Relaxed structures from a DFT study of a stack of WS2, MoS2 and WS2 (bottom to top) in AbA BcB CaC stacking; sites lettered from the bottom, anions in capitals, strained to a common lattice

They can include metastable forms, forms that only their symmetry keeps from distorting, and reference structures, such as a clean host or a free molecule. Many lattices were held, and may come from another functional.

A free-standing sheet (1 Mo, 6 S and 2 W atoms), relaxed in r2SCAN+rVV10:
9
Lattice="2.7476 -1.5863 0 2.7476 1.5863 0 0 0 30" pbc="T T F"
S 0 0 7.194
W 1.832 0 8.759
S 0 0 10.324
S 1.832 0 13.44
Mo 3.663 0 14.998
S 1.832 0 16.556
S 3.663 0 19.678
W 0 0 21.243
S 3.663 0 22.808

A free-standing sheet (1 Mo, 6 S and 2 W atoms), relaxed in rev-vdW-DF2:
9
Lattice="2.7435 -1.584 0 2.7435 1.584 0 0 0 30" pbc="T T F"
S 0 0 7.239
W 1.829 0 8.818
S 0 0 10.398
S 1.829 0 13.428
Mo 3.658 0 14.997
S 1.829 0 16.569
S 3.658 0 19.604
W 0 0 21.184
S 3.658 0 22.763

A free-standing sheet (1 Mo, 6 S and 2 W atoms), relaxed in optB86b-vdW:
9
Lattice="2.7419 -1.583 0 2.7419 1.583 0 0 0 30" pbc="T T F"
S 0 0 7.216
W 1.828 0 8.796
S 0 0 10.377
S 1.828 0 13.429
Mo 3.656 0 14.999
S 1.828 0 16.57
S 3.656 0 19.624
W 0 0 21.205
S 3.656 0 22.785

A free-standing sheet (1 Mo, 6 S and 2 W atoms), relaxed in LDA:
9
Lattice="2.7085 -1.5637 0 2.7085 1.5637 0 0 0 30" pbc="T T F"
S 0 0 7.398
W 1.806 0 8.964
S 0 0 10.532
S 1.806 0 13.441
Mo 3.611 0 14.996
S 1.806 0 16.553
S 3.611 0 19.472
W 0 0 21.039
S 3.611 0 22.605
